Relaxed structures: amorphous Hf58Zr36Si6 oxynitride with 50% N

A learned potential made each cell by melting and quenching, and DFT then relaxed it at 0 K.

A cell of the glass, with its volume free (Hf22N30O31Si2Zr14), relaxed in r2SCAN+rVV10:
99
Lattice="10.7981 0 0 0 10.7981 0 0 0 10.7981" pbc="T T T"
N 10.07 8.728 0.4
O 9.281 0.675 0.463
Hf 7.594 2.192 0.528
Zr 3.261 7.267 0.481
O 2.973 5.25 0.594
O 5.426 6.396 0.57
Zr 5.558 10.202 0.59
Hf 4.866 4.28 0.96
Hf 3.075 1.398 1.071
N 10.498 5.654 1.214
Hf 0.841 9.694 1.314
N 7.423 9.143 1.438
Hf 1.356 4.373 1.49
Zr 9.171 7.181 1.52
O 4.495 8.67 1.451
N 1.87 7.949 1.758
N 1.124 2.383 1.893
N 4.91 0.659 2.091
O 6.521 3.626 2.093
Hf 5.971 7.55 2.434
O 2.322 0.003 2.507
N 7.785 1.468 2.512
N 3.838 3.244 2.509
Hf 8.703 10.448 2.554
O 10.689 10.691 2.866
O 8.982 4.125 3.186
N 5.13 5.745 3.231
N 7.797 6.849 3.222
O 10.222 8.162 3.184
Hf 5.554 2.197 3.34
N 1.607 5.266 3.485
Si 8.542 2.548 3.574
Zr 1.294 7.314 3.569
Zr 3.894 10.13 3.63
Hf 1.132 1.331 3.785
Zr 7.038 5.002 3.787
O 5.321 8.621 3.995
O 10.014 2.144 4.112
Hf 3.55 4.68 4.12
N 8.053 9.871 4.329
Hf 10.636 4.293 4.509
N 2.656 8.533 4.518
N 7.267 2.855 4.651
O 5.634 0.56 4.784
Zr 8.938 8.032 4.785
O 1.488 3.132 5.044
O 4.565 3.181 5.049
N 2.934 0.485 5.058
O 10.013 6.127 5.053
Si 6.98 10.583 5.373
O 7.102 5.255 5.823
Zr 4.67 7.946 5.9
O 10.361 9.239 5.936
O 0.555 0.883 5.973
N 3.881 5.971 6.019
Zr 1.776 9.639 6.032
O 6.353 9.316 6.255
Hf 4.143 1.673 6.386
N 9.753 3.78 6.411
N 7.808 0.676 6.618
Zr 7.675 2.747 6.638
O 8.667 7.565 6.749
O 1.101 7.465 6.807
Hf 8.883 5.578 6.947
Zr 0.886 2.775 7.097
Hf 5.387 5.021 7.144
Hf 9.852 0.238 7.213
N 3.407 8.89 7.203
N 5.803 2.933 7.453
O 5.849 7.099 7.542
O 5.068 0.423 7.715
O 1.693 4.854 7.7
Hf 2.668 6.674 7.746
N 2.886 2.354 7.868
Hf 10.332 8.176 7.859
O 0.81 9.881 8.034
Zr 6.688 10.011 8.131
O 7.442 5.126 8.35
N 10.433 1.728 8.438
N 8.836 9.628 8.442
O 10.046 6.246 8.557
N 4.312 5.421 8.911
Zr 2.623 9.913 9.124
Hf 5.155 1.887 9.286
Hf 2.742 4.008 9.282
Zr 6.397 6.572 9.501
N 2.456 7.922 9.57
O 6.506 8.689 9.708
N 6.827 0.667 10.04
N 4.07 0.136 10.219
N 0.844 3.856 10.205
Hf 9.858 5.022 10.217
O 6.235 3.363 10.404
Hf 0.069 1.869 10.477
Hf 8.525 9.749 10.453
N 3.795 2.834 10.586
N 1.443 0.273 10.678
O 9.103 3.221 10.66
O 8.158 6.36 10.692

A cell of the glass, with its volume free (Hf22N30O29Si2Zr13), relaxed in r2SCAN+rVV10:
96
Lattice="10.7402 0 0 0 10.7402 0 0 0 10.7402" pbc="T T T"
N 9.294 9.092 0.013
Hf 1.843 10.113 0.139
O 2.879 1.299 0.244
Hf 7.238 2.897 0.264
N 6.261 9.82 0.36
Hf 10.225 1.767 0.597
Hf 8.06 6.046 0.63
Si 10.417 7.954 0.657
O 1.306 8.248 0.677
Zr 4.871 0.549 0.907
Hf 0.558 4.88 0.891
O 4.359 6.978 0.976
O 3.856 4.1 1.371
O 0.394 0.197 1.584
Hf 8.009 9.201 1.619
N 6.754 4.64 1.722
N 8.8 2.686 1.752
N 1.164 3.044 1.895
N 3.074 10.024 1.905
N 6.24 1.632 1.952
N 7.232 7.41 1.987
O 9.615 5.376 2.118
N 9.984 8.105 2.318
N 1.631 5.934 2.446
Zr 2.062 1.18 2.627
Hf 5.292 3.358 2.619
Hf 5.637 6.489 2.635
Hf 2.788 8.051 2.582
Hf 2.426 4.187 3.184
Zr 7.889 1.481 3.269
N 8.61 10.338 3.283
N 3.758 2.093 3.444
Zr 8.361 4.411 3.417
Hf 0.054 6.703 3.549
N 4.492 7.823 3.748
Zr 10.606 9.759 3.657
O 4.39 4.948 3.754
N 0.889 0.763 4.247
N 1.42 8.208 4.15
O 6.927 5.791 4.327
N 6.412 3.125 4.423
N 9.072 2.821 4.544
O 9.458 5.712 4.724
N 1.431 3.935 4.956
Hf 4.933 1.535 5.063
O 6.976 0.797 5.157
O 7.006 8.646 5.244
Hf 0.15 2.244 5.418
Hf 5.51 4.751 5.523
Hf 5.083 8.378 5.541
N 9.787 8.537 5.456
Zr 8.195 6.953 5.729
Zr 8.297 10.12 5.915
O 4.5 10.353 5.856
Hf 7.948 2.537 6.341
N 4.257 2.982 6.272
O 3.859 5.6 6.41
N 9.562 0.953 6.485
O 6.102 6.662 6.538
Zr 1.019 8.181 6.525
Zr 2.451 4.014 6.665
O 3.369 8.129 6.857
O 1.628 10.146 6.971
O 9.421 3.564 7.225
O 6.597 4.035 7.164
O 1.251 2.498 7.372
O 1.751 6.229 7.427
O 6.656 1.452 7.623
Si 3.358 6.634 7.585
N 8.625 6.344 7.664
Hf 3.583 10.143 7.768
N 8.392 9.771 7.988
Hf 10.563 10.597 7.996
O 3.526 1.264 8.347
N 0.121 8.551 8.259
Zr 5.128 2.725 8.372
O 5.498 9.503 8.393
Zr 6.587 5.774 8.496
Zr 9.71 4.816 8.728
O 3.229 3.818 8.849
N 4.403 6.622 8.893
Hf 8.994 8.051 8.934
Zr 7.031 0.118 9.251
Hf 1.937 2.244 9.341
N 0.636 0.664 9.671
O 5.585 4.278 9.697
O 3.316 9.386 9.671
N 8.112 4.486 9.846
N 7.025 7.214 9.875
N 5.705 1.627 10.067
O 0.179 3.385 10.08
Hf 5.206 8.256 10.099
O 8.492 1.38 10.174
Hf 3.809 5.226 10.444
O 1.909 5.481 10.363
N 10.021 6.477 10.503

A cell of the glass, with its volume free (Hf23N32O32Si3Zr14), relaxed in r2SCAN+rVV10:
104
Lattice="11.06 0 0 0 11.06 0 0 0 11.06" pbc="T T T"
Hf 0.516 3.14 0.033
N 6.287 6.51 0.249
O 2.592 6.941 0.196
Zr 8.485 2.509 0.361
Zr 3.741 1.07 0.617
N 3.964 4.9 0.575
O 9.822 4.029 0.72
O 2.392 2.565 0.846
N 0.077 9.203 0.999
Hf 4.495 6.99 1.195
N 10.545 1.356 1.253
Si 6.353 0.191 1.531
N 7.247 4.042 1.607
O 9.03 6.826 1.609
N 7.812 1.051 1.743
Hf 2.038 9.778 1.711
O 0.586 6.854 2.131
N 0.916 3.863 2.215
Hf 10.531 5.195 2.207
O 3.508 8.507 2.2
O 6.355 9.769 2.227
N 5.201 1.213 2.28
Hf 2.99 4.093 2.389
N 2.623 0.442 2.509
Hf 1.07 1.83 2.635
Zr 10.257 8.345 2.944
Hf 7.607 5.901 2.956
Zr 6.596 2.776 3.081
N 5.664 6.757 3.104
O 3.231 5.889 3.214
Zr 9.299 0.847 3.346
N 4.679 3.476 3.512
N 1.187 9.108 3.618
Hf 6.093 8.623 3.824
O 7.996 7.849 3.851
Zr 3.914 1.261 4.011
N 2.418 2.715 4.039
N 9.506 5.234 3.952
Zr 2.63 7.711 4.018
N 9.607 10.065 4.041
N 0.058 1.331 4.352
N 8.027 1.989 4.538
N 6.969 4.615 4.526
Hf 4.997 5.22 4.511
O 10.253 7.697 4.92
O 4.219 8.701 4.855
Zr 0.875 10.541 5.108
O 5.477 0.53 5.323
O 2.832 0.031 5.388
Hf 8.763 3.886 5.359
O 1.641 6.737 5.491
O 11.052 4.047 5.637
Hf 1.269 2.618 5.67
Hf 8.797 8.977 5.655
O 6.732 9.152 5.727
Hf 10.693 6.053 5.951
Hf 7.194 1.131 6.336
N 4.082 5.401 6.332
Zr 4.66 9.965 6.569
O 0.836 9.423 6.726
O 8.784 10.864 6.798
O 0.669 1.177 7.048
O 8.736 2.401 7.142
O 2.759 2.82 7.128
N 9.079 5.105 7.116
Hf 2.655 6.643 7.328
N 6.09 2.59 7.445
N 9.578 8.399 7.548
O 0.647 5.918 7.703
N 4.119 8.157 7.718
Hf 4.39 4.018 7.815
O 6.476 10.814 7.905
Si 0.056 9.029 8.121
N 3.703 10.842 8.168
Hf 10.147 1.358 8.325
Hf 7.626 3.907 8.375
Zr 2.479 1.361 8.522
Zr 8.305 9.742 8.668
N 5.934 5.02 8.849
N 3.331 5.548 8.935
Hf 10.273 5.257 8.989
Zr 5.415 7.043 8.997
O 7.181 8.005 8.994
N 10.51 10.372 9.022
N 1.325 8.287 9.092
Zr 5.758 1.316 9.182
O 9.947 3.232 9.36
Hf 3.165 9.24 9.396
N 4.005 2.274 9.648
O 0.79 1.664 9.662
O 8.741 0.821 9.847
O 8.33 5.319 9.829
O 10.111 7.002 10.026
N 6.982 2.806 10.089
N 1.017 5.049 10.45
Si 2.707 5.425 10.486
O 4.559 8.216 10.48
Zr 8.152 7.199 10.749
O 8.562 9.323 10.769
N 2.7 10.556 10.945
O 5.744 0.203 11.033
Hf 5.979 4.49 10.966
Hf 0.665 7.475 11.001
Hf 10.092 10.674 11.034

A cell of the glass, with its volume free (Hf22N30O31Si2Zr14), relaxed in r2SCAN+rVV10:
99
Lattice="10.8283 0 0 0 10.8283 0 0 0 10.8283" pbc="T T T"
O 4.056 0.765 0.182
N 9.412 5.06 0.182
O 6.333 8.483 0.304
O 6.409 0.174 0.684
O 6.783 5.649 0.742
N 1.328 1.429 0.763
N 1.504 4.257 0.948
O 4.207 6.142 0.903
Hf 2.474 10.604 0.971
N 9.448 2.358 1.115
N 6.671 2.984 1.055
O 1.705 7.07 1.287
Zr 9.996 0.45 1.361
Si 0.316 8.103 1.379
O 8.636 9.686 1.367
O 3.872 3.005 1.517
Zr 5.343 4.479 1.789
Hf 8.529 6.183 1.869
N 0.675 9.707 1.888
Zr 5.319 1.399 1.976
Hf 6.759 9.392 2.099
N 10.278 7.207 2.545
Zr 0.653 5.367 2.579
Zr 2.124 2.493 2.681
Hf 8.244 2.812 2.72
Hf 3.498 6.978 2.706
N 3.219 0.437 2.872
O 5.137 8.361 2.981
N 7.718 7.739 3.122
O 8.847 0.77 3.199
N 8.975 4.755 3.184
N 6.03 0.019 3.415
N 6.153 2.817 3.488
N 5.119 5.692 3.484
O 2.708 8.645 3.506
O 0.843 3.693 3.738
O 0.603 1.223 3.805
N 2.23 5.854 3.766
Hf 1.393 10.211 3.75
O 3.471 3.187 4.188
Hf 4.338 9.869 4.2
Hf 6.341 7.126 4.494
Hf 9.376 8.023 4.467
N 8.579 2.638 4.95
Hf 5.406 4.134 4.954
N 10.6 9.643 5.003
Hf 9.776 0.952 5.065
Hf 6.67 1.398 5.083
Zr 2.28 4.404 5.227
Hf 9.062 4.576 5.329
O 10.24 6.434 5.254
N 7.109 5.361 5.549
O 2.666 10.243 5.472
O 4.894 8.185 5.632
N 7.712 8.08 5.935
O 5.221 10.813 5.896
O 8.05 0.314 6.328
N 5.784 2.658 6.355
N 0.535 4.12 6.487
N 4.081 4.938 6.529
N 2.083 7.16 6.534
Zr 1.217 9.023 6.529
O 2.204 2.123 6.566
O 10.392 1.581 7.039
Zr 6.429 9.419 6.973
Hf 0.403 6.05 7.125
Hf 3.968 6.899 7.14
Hf 3.386 0.514 7.188
Si 0.865 2.654 7.383
Hf 7.47 6.344 7.442
N 9.288 5.599 7.667
O 10.742 8.238 7.948
N 1.788 10.331 7.949
Zr 5.037 3.617 8.009
O 5.828 7.648 7.97
O 4.757 10.107 8.273
Hf 8.743 1.157 8.398
N 4.131 1.839 8.688
O 7.304 10.295 8.726
N 6.425 4.984 8.88
N 1.18 2.753 9.047
O 6.907 2.035 9.093
O 0.936 5.894 9.142
O 9.239 2.927 9.206
O 3.806 6.829 9.175
N 7.919 7.354 9.385
Hf 0.554 9.552 9.405
Hf 5.567 0.551 9.589
Hf 9.753 6.457 9.593
N 9.738 0.008 9.834
O 3.698 4.284 9.763
Zr 5.799 6.815 10.033
Zr 2.862 2.501 10.223
Zr 7.639 3.825 10.246
Zr 8.279 9.173 10.242
Zr 2.493 5.78 10.463
O 2.177 9.189 10.476
Hf 10.745 3.281 10.677
N 10.32 8.129 10.7

A cell of the glass, with its volume free (Hf21N30O29Si2Zr14), relaxed in r2SCAN+rVV10:
96
Lattice="10.6791 0 0 0 10.6791 0 0 0 10.6791" pbc="T T T"
O 7.701 4.163 0.13
O 8.909 1.199 0.391
Zr 4.393 2.674 0.423
Zr 8.536 7.962 0.608
N 10.01 6.438 0.831
O 6.568 7.471 0.956
Hf 0.972 7.822 1.041
N 10.185 3.647 1.088
O 6.36 1.877 1.16
O 2.716 3.648 1.227
O 5.035 4.491 1.158
O 2.379 6.456 1.231
O 2.171 9.46 1.212
O 9.971 9.414 1.33
N 3.802 0.96 1.417
Hf 1.171 2.462 1.439
Zr 6.612 5.556 1.573
Hf 8.284 2.784 1.723
O 6.997 10.052 1.662
Zr 3.548 5.352 2.392
Zr 10.19 5.269 2.572
N 8.16 4.78 2.749
O 4.544 9.423 2.827
Hf 5.544 0.75 2.852
O 1.156 0.973 2.853
Hf 6.194 8.368 2.915
O 0.529 7.552 3.006
N 8.298 7.888 2.976
Hf 2.679 10.278 2.972
O 9.165 1.663 3.146
Zr 8.93 9.871 3.114
N 5.423 6.271 3.167
N 6.454 2.415 3.741
N 0.85 3.65 3.651
O 3.794 3.842 3.89
O 3.881 0.794 4.24
N 7.021 10.327 4.162
N 2.692 6.242 4.283
Hf 0.144 1.858 4.48
O 9.865 5.945 4.546
Hf 7.856 6.387 4.474
N 2.187 9.279 4.822
N 9.819 10.551 4.82
Zr 7.85 1.514 4.916
Zr 1.05 7.336 4.914
Hf 5.484 3.76 4.995
N 6.298 7.783 5.038
Hf 2.181 4.325 5.076
Hf 4.347 7.039 5.312
O 7.259 4.71 5.568
N 9.441 2.711 5.899
Hf 3.186 10.635 5.949
O 1.358 1.096 6.03
Zr 7.008 9.433 6.166
N 0.926 5.541 6.333
N 4.792 5.417 6.371
Zr 9.579 4.826 6.46
N 4.966 2.643 6.571
N 8.534 6.646 6.637
Hf 0.002 10.165 6.59
N 5.079 10.112 6.741
N 7.442 0.887 6.839
O 0.529 8.218 6.897
N 2.255 3.451 7.005
O 3.38 7.859 7.008
O 8.856 9.328 7.101
Zr 6.7 5.866 7.449
Hf 5.604 1.21 7.842
Hf 8.835 2.094 7.831
Si 1.304 4.71 7.827
Hf 4.084 3.998 7.924
O 6.366 7.872 7.893
O 2.576 10.648 8.022
N 10.339 0.731 8.234
N 8.311 4.243 8.222
Hf 9.357 7.759 8.233
Hf 1.572 1.874 8.306
Hf 4.735 8.853 8.348
Zr 1.822 7.516 8.434
N 0.222 3.617 8.629
O 2.544 5.511 8.629
O 0.069 6.161 8.617
N 5.728 4.73 9.007
N 7.014 2.069 9.195
N 3.694 2.281 9.214
Si 7.055 3.764 9.308
O 8.3 6.689 9.578
O 3.19 8.461 9.633
N 5.242 10.459 9.572
N 0.352 8.591 9.656
O 8.338 9.501 9.829
Zr 9.699 4.908 9.988
Hf 10.311 10.568 10.179
N 1.296 1.153 10.434
Zr 3.087 10.573 10.357
Hf 7.043 0.309 10.516

A cell of the glass, with its volume free (Hf23N32O32Si3Zr14), relaxed in r2SCAN+rVV10:
104
Lattice="10.9294 0 0 0 10.9294 0 0 0 10.9294" pbc="T T T"
Hf 0.431 3.319 0.012
Zr 1.896 6.234 0.08
Hf 7.033 7.744 0.09
O 9.47 4.459 0.177
O 5.351 6.694 0.27
N 5.73 9.262 0.739
N 8.067 0.827 0.835
O 5.725 1.701 0.799
O 10.417 10.391 1.018
N 8.447 9.005 1.169
O 3.858 4.424 1.295
O 0.911 4.661 1.443
Hf 1.348 0.127 1.451
Hf 4.306 7.964 1.533
O 7.664 6.426 1.694
Si 8.911 10.606 1.742
O 3.236 0.903 1.776
O 0.591 2.004 1.811
O 10.484 7.023 1.956
N 2.573 6.69 2.137
Zr 9.88 4.997 2.226
Zr 6.99 1.696 2.646
N 8.347 3.411 2.575
Si 3.622 5.391 2.653
N 1.893 9.695 2.81
N 5.103 6.245 2.947
Hf 8.63 7.881 2.885
Hf 1.058 7.852 3.068
N 8.572 0.207 3.332
Zr 6.845 5.075 3.268
Zr 1.592 2.925 3.398
O 4.472 8.847 3.396
O 5.738 3.373 3.495
Hf 3.674 10.762 3.534
O 8.838 6.015 3.814
N 10.864 4.206 3.912
N 2.946 4.458 3.896
O 10.126 8.691 3.939
N 5.586 0.521 3.973
O 7.197 8.654 4.031
N 3.074 1.684 4.456
Zr 9.407 2.466 4.563
Zr 5.421 7.622 4.731
O 0.465 1.783 4.771
O 7.457 1.829 4.864
Hf 5.075 2.238 5.033
N 1.041 7.171 5.033
Hf 7.267 10.558 5.05
O 6.645 5.872 5.172
Hf 10.218 5.565 5.328
Zr 2.358 5.447 5.573
O 3.435 10.156 5.616
O 0.86 10.111 5.728
N 3.709 7.01 5.808
N 9.023 4.009 5.936
Hf 10.35 8.795 5.917
Hf 1.94 0.941 6.062
Hf 2.342 8.557 6.249
N 6.016 8.915 6.408
N 8.691 9.767 6.543
O 6.078 3.399 6.716
O 9.242 7.044 6.723
O 4.205 1.411 6.848
O 9.545 1.597 6.815
Zr 7.364 4.926 6.91
N 0.6 5.078 6.889
O 6.625 0.495 7.021
O 3.544 4.697 7.063
Zr 4.702 10.256 7.394
N 1.334 2.335 7.533
Hf 10.322 3.359 7.612
O 0.77 8.097 7.562
Hf 7.539 8.197 7.604
Hf 4.355 6.54 7.849
O 2.133 10.635 7.904
Zr 8.646 0.302 8.032
N 3.586 8.471 8.031
N 6.383 6.446 8.052
Hf 5.635 2.074 8.2
N 9.026 4.806 8.444
Hf 10.708 6.336 8.492
Hf 2.518 3.86 8.651
Hf 0.906 0.97 9.046
O 10.369 10.312 9.028
O 7.363 1.585 9.213
N 4.873 0.303 9.348
Hf 2.05 8.958 9.316
N 7.634 9.428 9.33
N 4.401 3.107 9.461
N 10.077 2.177 9.621
N 0.835 4.831 9.563
N 3.417 5.697 9.557
N 8.788 6.981 9.896
Si 8.447 5.284 9.962
N 0.56 7.623 10.083
N 2 2.309 10.214
N 7.047 4.392 10.369
Zr 9.796 8.85 10.41
O 1.934 10.638 10.499
Hf 5.001 4.757 10.611
Hf 6.51 10.765 10.619
Zr 8.266 2.621 10.742
Zr 3.887 1.483 10.771
O 2.976 8.142 10.909
